Relaxed structures from a DFT study of the aqueous equilibrium [AsO2(OH)2]⁻ ⇌ [AsO3(OH)]²⁻ + H⁺

They can include metastable forms and fragments. Learned potentials proposed many of the starting structures.

A dissolved species (1 As, 1 H and 4 O atoms, charge -2, singlet), relaxed in B3LYP-D4 in a continuum of water:
6
pbc="F F F"
As -0.031 0.46 -0.129
O -1.345 0.853 0.853
O -0.455 0.172 -1.736
O 1.313 1.452 0.071
O 0.606 -1.131 0.509
H -0.087 -1.807 0.433

A dissolved species with 12 outer waters (1 As, 25 H and 16 O atoms, charge -2, singlet), relaxed in B3LYP-D4 in a continuum of water:
42
pbc="F F F"
As -0.195 0.258 -0.32
O 0.809 0.726 -1.59
O -1.099 -1.127 -0.691
O -1.145 1.524 0.28
O 0.931 -0.214 0.98
H 0.418 -0.557 1.767
O 2.697 -1.09 -2.056
H 3.086 -0.937 -2.93
H 1.993 -0.383 -1.945
O -2.453 -1.135 -3.062
H -1.904 -1.771 -3.566
H -1.989 -1.076 -2.189
O 0.677 3.559 0.78
H -0.016 2.881 0.583
H 1.475 3.217 0.313
O -1.374 1.621 3.019
H -0.604 2.167 3.295
H -1.306 1.598 2.031
O 2.737 2.387 -0.709
H 2.02 1.818 -1.102
H 3.257 1.731 -0.203
O 0.588 -2.954 -1.821
H -0.036 -2.326 -1.371
H 1.402 -2.417 -1.944
O -0.641 -2.997 -4.254
H -0.158 -3.049 -3.388
H -1.03 -3.876 -4.378
O 0.923 3.177 3.452
H 0.898 3.385 2.479
H 0.769 4.024 3.895
O -2.628 -1.873 1.332
H -2.938 -2.782 1.209
H -2.055 -1.664 0.534
O 3.663 -0.135 0.45
H 3.573 -0.512 -0.45
H 2.738 -0.174 0.78
O -0.612 -1.012 3.058
H -0.92 -0.081 3.193
H -1.347 -1.43 2.552
O -3.759 0.693 0.617
H -2.844 1.03 0.455
H -3.602 -0.225 0.911

A dissolved species with 12 outer waters (1 As, 25 H and 16 O atoms, charge -2, singlet), relaxed in B3LYP-D4 in a continuum of water:
42
pbc="F F F"
As 0.317 0.428 -0.419
O 0.802 0.893 -1.974
O 0.327 -1.258 -0.227
O -1.151 1.128 0.029
O 1.598 1.102 0.599
H 1.498 0.8 1.549
O 0.614 4.087 2.268
H 0.295 4.9 2.685
H 0.105 4.024 1.42
O -1.732 -2.612 0.787
H -0.965 -2.082 0.422
H -1.336 -3.196 1.452
O -2.618 -0.158 1.841
H -2.084 0.348 1.164
H -2.443 -1.092 1.593
O -1.142 0.449 4.024
H -1.722 0.189 3.256
H -1.364 -0.175 4.731
O 1.436 0.152 3.101
H 0.516 0.239 3.451
H 1.515 -0.785 2.805
O -1.945 -4.015 -1.68
H -1.977 -3.597 -0.793
H -1.165 -3.583 -2.097
O 0.992 3.55 -2.234
H 1.9 3.792 -2
H 0.96 2.555 -2.149
O -0.793 3.806 -0.071
H -0.157 3.854 -0.82
H -0.992 2.831 -0.015
O 1.678 -2.299 1.841
H 1.106 -3.009 2.171
H 1.195 -1.927 1.052
O 2.741 -0.796 -2.907
H 2.204 -1.606 -2.931
H 2.098 -0.129 -2.555
O 0.307 -2.597 -2.587
H 0.356 -2.126 -1.713
H -0.054 -1.904 -3.183
O -0.629 -0.293 -3.919
H -0.174 -0.094 -4.75
H -0.118 0.205 -3.221

A dissolved species with 12 outer waters (1 As, 25 H and 16 O atoms, charge -2, singlet), relaxed in B3LYP-D4 in a continuum of water:
42
pbc="F F F"
As -0.686 -0.109 0.793
O 0.049 0.104 -0.722
O -1.461 -1.617 0.889
O -1.691 1.175 1.214
O 0.577 -0.078 2.031
H 1.204 -0.852 1.916
O 2.233 -2.164 1.687
H 1.629 -2.745 1.164
H 2.879 -1.803 1.033
O 2.495 1.211 -0.752
H 2.487 1.896 -0.043
H 1.575 0.832 -0.733
O -1.565 -2.744 3.336
H -2.098 -3.542 3.212
H -1.539 -2.317 2.437
O 0.337 -3.544 0.173
H 0.662 -3.151 -0.668
H -0.358 -2.896 0.458
O 3.991 -0.917 -0.029
H 4.244 -1.371 -0.846
H 3.469 -0.119 -0.321
O -1.94 -0.021 -2.586
H -2.385 -0.83 -2.246
H -1.157 0.056 -1.981
O -3.005 2.034 -1.014
H -2.579 1.72 -0.172
H -2.745 1.339 -1.664
O 1.19 -1.971 -1.98
H 0.774 -1.201 -1.501
H 2.142 -1.848 -1.854
O -0.394 3.543 1.163
H -0.65 3.861 0.269
H -0.851 2.659 1.23
O -1.32 4.133 -1.428
H -1.849 4.942 -1.494
H -1.984 3.397 -1.345
O 2.272 3.09 1.284
H 1.297 3.289 1.239
H 2.71 3.935 1.104
O -2.965 -2.258 -1.236
H -2.589 -3.082 -1.58
H -2.406 -2.035 -0.438
